Relaxed structures from a DFT study of Ge on Si's site at the 30° Shockley partial in Si (Fd-3m)

They can include metastable forms and reference structures, such as a clean host or a free molecule. Learned potentials proposed many of the starting structures, and made any amorphous part.

The defect in the perfect supercell (GeSi575, charge -2), relaxed in r2SCAN:
576
Lattice="20.0042 -18.8602 0 20.0042 18.8602 0 0 0 15.3993" pbc="T T T"
Si 20.004 -16.503 0
Si 22.227 -15.718 0
Si 15.559 -13.359 0
Si 22.226 -13.36 0
Si 17.782 -12.574 0
Si 24.449 -12.575 0
Si 11.114 -10.216 0
Si 17.781 -10.216 0
Si 24.448 -10.217 0
Si 13.336 -9.431 0
Si 20.004 -9.431 0
Si 26.671 -9.432 0
Si 13.336 -7.073 0
Si 20.003 -7.073 0
Si 26.666 -7.074 0.003
Si 8.891 -6.287 0
Si 15.559 -6.288 0
Si 22.226 -6.288 0
Si 28.887 -6.288 0.004
Si 8.891 -3.93 0
Si 15.559 -3.93 0
Si 22.227 -3.93 0
Si 28.895 -3.93 0
Si 35.563 -3.93 0.001
Si 4.445 -3.144 0
Si 11.114 -3.144 0
Si 17.782 -3.144 0
Si 24.449 -3.144 0
Si 31.115 -3.137 0.004
Si 4.445 -0.787 0
Si 11.114 -0.787 0
Si 17.782 -0.787 0
Si 24.45 -0.786 0
Si 31.116 -0.781 0.003
Si 37.786 -0.786 0
Si 0 -0.001 0
Si 6.668 -0.001 0
Si 13.336 -0.001 0
Si 20.004 -0.001 0
Si 26.672 -0.001 0
Si 33.34 0 0.001
Si 6.668 2.357 0
Si 13.336 2.356 0
Si 20.005 2.357 0
Si 26.672 2.357 0
Si 33.34 2.358 0.001
Si 8.891 3.142 0
Si 15.559 3.142 0
Si 22.227 3.142 0
Si 28.895 3.143 0
Si 35.563 3.143 0
Si 8.89 5.499 0
Si 15.559 5.499 0
Si 22.227 5.5 0
Si 28.895 5.501 0
Si 11.113 6.285 0
Si 17.782 6.285 0
Si 24.45 6.286 0
Si 31.118 6.286 0
Si 11.113 8.643 0.001
Si 17.783 8.643 0.001
Si 24.45 8.644 0
Si 13.339 9.422 0.005
Si 20.005 9.429 0
Si 26.672 9.43 0
Si 13.353 11.775 0.029
Si 20.005 11.787 0
Si 26.673 11.787 0
Si 15.566 12.572 0.005
Si 22.227 12.573 0
Si 22.227 14.93 0
Si 17.781 15.716 0
Si 18.893 -15.718 1.925
Si 18.893 -13.36 1.925
Si 25.561 -13.36 1.925
Si 14.447 -12.574 1.925
Si 21.115 -12.575 1.925
Si 14.447 -10.216 1.925
Si 21.115 -10.217 1.925
Si 27.783 -10.217 1.925
Si 10.002 -9.431 1.925
Si 16.67 -9.431 1.925
Si 23.337 -9.431 1.925
Si 10.002 -7.073 1.925
Si 16.67 -7.073 1.925
Si 23.335 -7.073 1.926
Si 30.006 -7.074 1.925
Si 12.225 -6.287 1.925
Si 18.892 -6.288 1.925
Si 25.557 -6.288 1.927
Si 32.229 -6.288 1.932
Si 5.557 -3.93 1.925
Si 12.225 -3.93 1.925
Si 18.893 -3.93 1.925
Si 25.56 -3.93 1.925
Si 32.23 -3.93 1.925
Si 7.779 -3.144 1.925
Si 14.447 -3.144 1.925
Si 21.115 -3.144 1.925
Si 27.783 -3.144 1.925
Si 34.452 -3.144 1.926
Si 1.112 -0.786 1.925
Si 7.779 -0.787 1.925
Si 14.448 -0.787 1.925
Si 21.116 -0.787 1.925
Si 27.783 -0.786 1.925
Si 34.452 -0.786 1.925
Si 3.334 -0.001 1.925
Si 10.002 -0.001 1.925
Si 16.67 -0.001 1.925
Si 23.338 -0.001 1.925
Si 30.005 0.003 1.927
Si 36.675 -0.001 1.925
Si 3.334 2.357 1.925
Si 10.002 2.356 1.925
Si 16.671 2.356 1.925
Si 23.338 2.357 1.925
Si 30.006 2.36 1.926
Si 36.674 2.357 1.925
Si 5.556 3.142 1.925
Si 12.225 3.142 1.925
Si 18.893 3.142 1.925
Si 25.561 3.143 1.925
Si 32.229 3.143 1.925
Si 12.225 5.499 1.925
Si 18.893 5.5 1.925
Si 25.561 5.5 1.925
Si 32.229 5.501 1.925
Si 7.779 6.285 1.925
Si 14.449 6.281 1.927
Si 21.116 6.286 1.925
Si 27.784 6.286 1.925
Si 14.45 8.638 1.928
Si 21.116 8.643 1.925
Si 27.784 8.644 1.925
Si 10.002 9.428 1.925
Si 16.671 9.428 1.926
Si 23.339 9.429 1.925
Si 16.676 11.786 1.929
Si 23.339 11.787 1.925
Si 18.897 12.572 1.927
Si 25.561 12.573 1.925
Si 18.893 14.93 1.925
Si 21.116 15.716 1.925
Si 22.227 -15.718 3.85
Si 22.227 -13.36 3.85
Si 17.781 -12.574 3.85
Si 24.449 -12.574 3.85
Si 24.449 -10.217 3.85
Si 13.336 -9.431 3.85
Si 20.004 -9.431 3.85
Si 26.672 -9.431 3.85
Si 13.336 -7.073 3.85
Si 26.671 -7.073 3.85
Si 8.891 -6.287 3.85
Si 15.558 -6.287 3.85
Si 28.894 -6.288 3.85
Si 15.559 -3.93 3.85
Si 28.895 -3.93 3.85
Si 4.446 -3.144 3.85
Si 11.114 -3.144 3.85
Si 17.782 -3.145 3.85
Si 31.118 -3.144 3.85
Si 11.114 -0.787 3.85
Si 17.782 -0.787 3.85
Si 37.786 -0.787 3.85
Si 0 -0.001 3.85
Si 6.668 -0.001 3.85
Si 13.336 -0.001 3.85
Si 20.004 -0.001 3.85
Si 33.34 -0.001 3.85
Si 6.668 2.357 3.85
Si 13.336 2.356 3.85
Si 20.005 2.357 3.85
Si 8.891 3.142 3.85
Si 22.227 3.142 3.85
Si 35.563 3.143 3.85
Si 8.891 5.5 3.85
Si 22.227 5.5 3.85
Si 11.114 6.285 3.85
Si 24.45 6.286 3.85
Si 24.45 8.644 3.85
Si 26.673 9.43 3.85
Si 26.673 11.787 3.85
Si 20.004 -16.503 3.85
Si 15.559 -13.36 3.85
Si 11.113 -10.216 3.85
Si 17.781 -10.217 3.85
Si 20.003 -7.073 3.85
Si 22.225 -6.288 3.851
Si 8.891 -3.93 3.85
Si 22.227 -3.93 3.85
Si 35.564 -3.93 3.85
Si 24.449 -3.144 3.85
Si 4.446 -0.786 3.85
Si 24.449 -0.786 3.85
Si 31.117 -0.786 3.85
Si 26.672 -0.001 3.85
Si 26.672 2.357 3.85
Si 33.34 2.357 3.85
Si 15.559 3.14 3.85
Si 28.894 3.144 3.851
Si 15.56 5.497 3.851
Si 28.895 5.502 3.851
Si 17.782 6.285 3.85
Si 31.117 6.286 3.85
Si 11.114 8.643 3.85
Si 17.783 8.643 3.85
Si 13.337 9.428 3.85
Si 20.005 9.429 3.85
Si 13.337 11.786 3.854
Si 20.008 11.787 3.851
Si 15.56 12.572 3.85
Si 22.229 12.573 3.851
Si 22.227 14.93 3.85
Si 17.782 15.716 3.85
Si 18.893 -15.718 5.775
Si 18.893 -13.36 5.775
Si 25.561 -13.36 5.775
Si 14.447 -12.574 5.775
Si 21.115 -12.574 5.775
Si 14.447 -10.217 5.775
Si 21.115 -10.217 5.775
Si 27.783 -10.217 5.775
Si 10.002 -9.431 5.775
Si 16.67 -9.431 5.775
Si 23.338 -9.431 5.775
Si 10.002 -7.073 5.775
Si 16.669 -7.073 5.775
Si 23.338 -7.073 5.775
Si 30.006 -7.074 5.775
Si 12.225 -6.287 5.775
Si 18.891 -6.288 5.775
Si 25.56 -6.288 5.775
Si 32.229 -6.288 5.775
Si 5.557 -3.93 5.775
Si 12.225 -3.93 5.775
Si 18.893 -3.93 5.775
Si 25.561 -3.93 5.775
Si 32.229 -3.93 5.775
Si 7.78 -3.144 5.775
Si 14.447 -3.144 5.775
Si 21.115 -3.144 5.775
Si 27.784 -3.144 5.775
Si 34.452 -3.144 5.775
Si 1.112 -0.787 5.775
Si 7.78 -0.787 5.775
Si 14.448 -0.787 5.775
Si 21.116 -0.786 5.775
Si 27.784 -0.786 5.775
Si 34.452 -0.787 5.775
Si 3.334 -0.001 5.775
Si 10.002 -0.001 5.775
Si 16.671 -0.002 5.775
Si 23.338 -0.001 5.775
Si 30.006 0 5.775
Si 36.674 -0.001 5.775
Si 3.334 2.357 5.775
Si 10.002 2.356 5.775
Si 16.671 2.355 5.775
Si 23.338 2.357 5.775
Si 30.006 2.357 5.775
Si 36.674 2.357 5.775
Si 5.557 3.142 5.775
Si 12.225 3.142 5.775
Si 18.893 3.142 5.775
Si 25.561 3.143 5.775
Si 32.229 3.143 5.775
Si 12.225 5.499 5.775
Si 18.894 5.499 5.775
Si 25.561 5.501 5.775
Si 32.229 5.5 5.775
Si 7.779 6.286 5.775
Si 14.448 6.284 5.775
Si 21.116 6.285 5.775
Si 27.783 6.287 5.775
Si 14.448 8.642 5.775
Si 21.117 8.643 5.775
Si 27.784 8.644 5.775
Si 10.002 9.429 5.775
Si 16.671 9.429 5.775
Si 23.339 9.429 5.775
Si 16.672 11.787 5.775
Si 23.341 11.787 5.775
Si 18.894 12.572 5.775
Si 25.563 12.573 5.775
Si 18.893 14.93 5.775
Si 21.116 15.716 5.775
Si 20.004 -16.503 7.7
Si 22.227 -15.718 7.7
Si 15.559 -13.36 7.7
Si 22.227 -13.36 7.7
Si 17.781 -12.574 7.7
Si 24.449 -12.574 7.7
Si 11.113 -10.216 7.7
Si 17.781 -10.217 7.7
Si 24.449 -10.217 7.7
Si 13.336 -9.431 7.7
Si 20.004 -9.431 7.7
Si 26.672 -9.431 7.7
Si 13.336 -7.073 7.7
Si 20.003 -7.073 7.699
Si 26.671 -7.073 7.7
Si 8.891 -6.287 7.7
Si 15.558 -6.287 7.7
Si 22.225 -6.288 7.699
Si 28.894 -6.288 7.7
Si 8.891 -3.93 7.7
Si 15.559 -3.93 7.7
Si 22.227 -3.93 7.7
Si 28.895 -3.93 7.7
Si 35.564 -3.93 7.7
Si 4.446 -3.144 7.7
Si 11.114 -3.144 7.7
Si 17.782 -3.145 7.7
Si 24.449 -3.144 7.7
Si 31.118 -3.144 7.7
Si 4.446 -0.786 7.7
Si 11.114 -0.787 7.7
Si 17.782 -0.787 7.7
Si 24.449 -0.786 7.7
Si 31.118 -0.786 7.7
Si 37.786 -0.787 7.7
Si 0 -0.001 7.7
Si 6.668 -0.001 7.7
Si 13.336 -0.001 7.7
Si 20.004 -0.001 7.7
Si 26.672 -0.001 7.7
Si 33.34 -0.001 7.7
Si 6.668 2.357 7.7
Si 13.336 2.356 7.7
Si 20.005 2.357 7.7
Si 26.672 2.357 7.7
Si 33.34 2.357 7.7
Si 8.891 3.142 7.7
Si 15.559 3.14 7.699
Si 22.227 3.142 7.7
Si 28.894 3.144 7.699
Si 35.563 3.143 7.7
Si 8.891 5.5 7.7
Si 15.56 5.497 7.698
Si 22.227 5.5 7.7
Si 28.895 5.501 7.7
Si 11.114 6.285 7.7
Si 17.782 6.285 7.7
Si 24.45 6.286 7.7
Si 31.117 6.286 7.7
Si 11.114 8.643 7.699
Si 17.783 8.643 7.699
Si 24.45 8.644 7.7
Si 13.337 9.428 7.699
Si 20.005 9.429 7.7
Si 26.673 9.43 7.7
Si 13.337 11.786 7.696
Si 20.007 11.787 7.699
Si 26.673 11.787 7.7
Si 15.56 12.572 7.699
Si 22.229 12.573 7.699
Si 22.227 14.93 7.7
Si 17.782 15.716 7.7
Si 18.893 -15.718 9.625
Si 18.893 -13.36 9.625
Si 25.561 -13.36 9.624
Si 14.447 -12.574 9.625
Si 21.115 -12.575 9.624
Si 14.447 -10.216 9.625
Si 21.115 -10.217 9.624
Si 27.783 -10.217 9.624
Si 10.002 -9.431 9.625
Si 16.67 -9.431 9.625
Si 23.337 -9.431 9.624
Si 10.002 -7.073 9.625
Si 16.67 -7.073 9.625
Si 23.335 -7.073 9.623
Si 30.006 -7.075 9.625
Si 12.225 -6.287 9.625
Si 18.892 -6.288 9.625
Si 25.556 -6.288 9.622
Si 32.229 -6.288 9.617
Si 5.557 -3.93 9.625
Si 12.225 -3.93 9.625
Si 18.893 -3.93 9.625
Si 25.56 -3.93 9.624
Si 32.23 -3.93 9.625
Si 7.779 -3.144 9.625
Si 14.447 -3.144 9.625
Si 21.115 -3.144 9.625
Si 27.783 -3.144 9.625
Si 34.452 -3.144 9.624
Si 1.112 -0.786 9.625
Si 7.78 -0.787 9.625
Si 14.448 -0.787 9.625
Si 21.116 -0.787 9.625
Si 27.783 -0.786 9.624
Si 34.452 -0.786 9.625
Si 3.334 -0.001 9.625
Si 10.002 -0.001 9.625
Si 16.67 -0.001 9.625
Si 23.338 -0.001 9.625
Si 30.005 0.003 9.623
Si 36.675 -0.001 9.625
Si 3.334 2.357 9.625
Si 10.002 2.356 9.625
Si 16.671 2.356 9.625
Si 23.338 2.357 9.625
Si 30.006 2.36 9.624
Si 36.674 2.357 9.625
Si 5.556 3.142 9.624
Si 12.225 3.142 9.625
Si 18.893 3.142 9.625
Si 25.561 3.143 9.625
Si 32.229 3.143 9.624
Si 12.225 5.499 9.624
Si 18.893 5.5 9.625
Si 25.561 5.5 9.625
Si 32.229 5.501 9.625
Si 7.779 6.285 9.624
Si 14.449 6.281 9.623
Si 21.116 6.286 9.625
Si 27.784 6.286 9.625
Si 14.45 8.637 9.621
Si 21.116 8.643 9.625
Si 27.784 8.644 9.625
Si 10.002 9.428 9.624
Si 16.671 9.428 9.624
Si 23.339 9.429 9.625
Si 16.676 11.786 9.621
Si 23.339 11.787 9.625
Si 18.897 12.572 9.623
Si 25.561 12.573 9.625
Si 18.893 14.93 9.625
Si 21.116 15.716 9.625
Si 20.004 -16.503 11.55
Si 22.227 -15.718 11.549
Si 15.559 -13.359 11.55
Si 22.226 -13.36 11.549
Si 17.782 -12.574 11.549
Si 24.449 -12.575 11.549
Si 11.114 -10.216 11.55
Si 17.781 -10.216 11.55
Si 24.448 -10.217 11.549
Si 13.336 -9.431 11.55
Si 20.004 -9.431 11.549
Si 26.671 -9.432 11.549
Si 13.336 -7.073 11.55
Si 20.003 -7.073 11.55
Si 26.666 -7.074 11.547
Si 8.891 -6.287 11.55
Si 15.559 -6.288 11.55
Si 22.226 -6.288 11.549
Si 28.887 -6.288 11.545
Si 8.891 -3.93 11.55
Si 15.559 -3.93 11.55
Si 22.227 -3.93 11.549
Si 35.563 -3.93 11.549
Si 4.445 -3.144 11.55
Si 11.114 -3.144 11.55
Si 17.782 -3.144 11.549
Si 24.449 -3.144 11.549
Si 31.115 -3.137 11.546
Si 4.445 -0.787 11.55
Si 11.114 -0.787 11.55
Si 17.782 -0.787 11.55
Si 24.45 -0.786 11.55
Si 31.116 -0.781 11.547
Si 37.786 -0.786 11.55
Si 0 -0.001 11.549
Si 6.668 -0.001 11.549
Si 13.336 -0.001 11.55
Si 20.004 -0.001 11.549
Si 26.672 -0.001 11.549
Si 33.34 0 11.549
Si 6.668 2.356 11.549
Si 13.336 2.356 11.55
Si 20.005 2.357 11.55
Si 26.672 2.357 11.55
Si 33.34 2.358 11.549
Si 8.891 3.142 11.549
Si 15.559 3.142 11.55
Si 22.227 3.142 11.55
Si 28.895 3.143 11.55
Si 35.563 3.143 11.549
Si 8.89 5.499 11.549
Si 15.559 5.499 11.55
Si 22.227 5.5 11.55
Si 28.895 5.501 11.55
Si 11.113 6.285 11.549
Si 17.782 6.285 11.55
Si 24.45 6.286 11.55
Si 31.118 6.286 11.55
Si 11.113 8.643 11.549
Si 17.782 8.643 11.549
Si 24.45 8.644 11.55
Si 13.339 9.422 11.545
Si 20.005 9.429 11.549
Si 26.672 9.43 11.55
Si 13.353 11.775 11.521
Si 20.005 11.787 11.55
Si 26.673 11.787 11.55
Si 15.566 12.572 11.545
Si 22.227 12.573 11.55
Si 22.227 14.93 11.55
Si 17.781 15.716 11.55
Si 28.895 -3.93 11.55
Si 18.894 -15.716 13.475
Si 18.893 -13.359 13.475
Si 25.559 -13.363 13.474
Si 14.447 -12.574 13.475
Si 21.116 -12.574 13.474
Si 14.447 -10.217 13.475
Si 21.115 -10.216 13.475
Si 27.779 -10.222 13.474
Si 10.002 -9.431 13.475
Si 16.67 -9.431 13.475
Si 23.338 -9.431 13.474
Si 10.002 -7.073 13.475
Si 16.67 -7.073 13.475
Si 23.337 -7.073 13.474
Si 29.973 -7.085 13.475
Si 12.225 -6.288 13.475
Si 18.892 -6.288 13.474
Si 25.559 -6.288 13.474
Ge 32.229 -6.288 13.475
Si 5.557 -3.93 13.475
Si 12.225 -3.93 13.475
Si 18.893 -3.93 13.475
Si 25.56 -3.93 13.475
Si 32.229 -3.896 13.474
Si 7.779 -3.144 13.475
Si 14.447 -3.144 13.475
Si 21.115 -3.144 13.474
Si 27.783 -3.144 13.474
Si 34.456 -3.137 13.475
Si 1.111 -0.787 13.475
Si 7.78 -0.787 13.475
Si 14.448 -0.787 13.475
Si 21.116 -0.787 13.475
Si 27.784 -0.786 13.475
Si 34.455 -0.781 13.475
Si 3.334 -0.002 13.475
Si 10.002 -0.001 13.474
Si 16.67 -0.001 13.474
Si 23.338 -0.001 13.475
Si 30.006 0 13.475
Si 36.677 0.003 13.475
Si 3.333 2.356 13.475
Si 10.002 2.357 13.475
Si 16.671 2.356 13.475
Si 23.338 2.357 13.475
Si 30.006 2.358 13.475
Si 36.676 2.359 13.475
Si 5.556 3.141 13.474
Si 12.225 3.142 13.475
Si 18.893 3.142 13.475
Si 25.561 3.143 13.475
Si 32.229 3.143 13.475
Si 12.225 5.5 13.475
Si 18.893 5.5 13.475
Si 25.561 5.5 13.475
Si 32.229 5.5 13.475
Si 7.777 6.282 13.474
Si 14.448 6.285 13.475
Si 21.116 6.286 13.475
Si 27.784 6.286 13.475
Si 14.448 8.643 13.475
Si 21.116 8.643 13.475
Si 27.784 8.644 13.475
Si 9.996 9.422 13.474
Si 16.671 9.428 13.475
Si 23.339 9.429 13.475
Si 16.671 11.786 13.475
Si 23.339 11.787 13.475
Si 18.893 12.572 13.475
Si 25.561 12.573 13.475
Si 18.893 14.93 13.475
Si 21.115 15.716 13.475
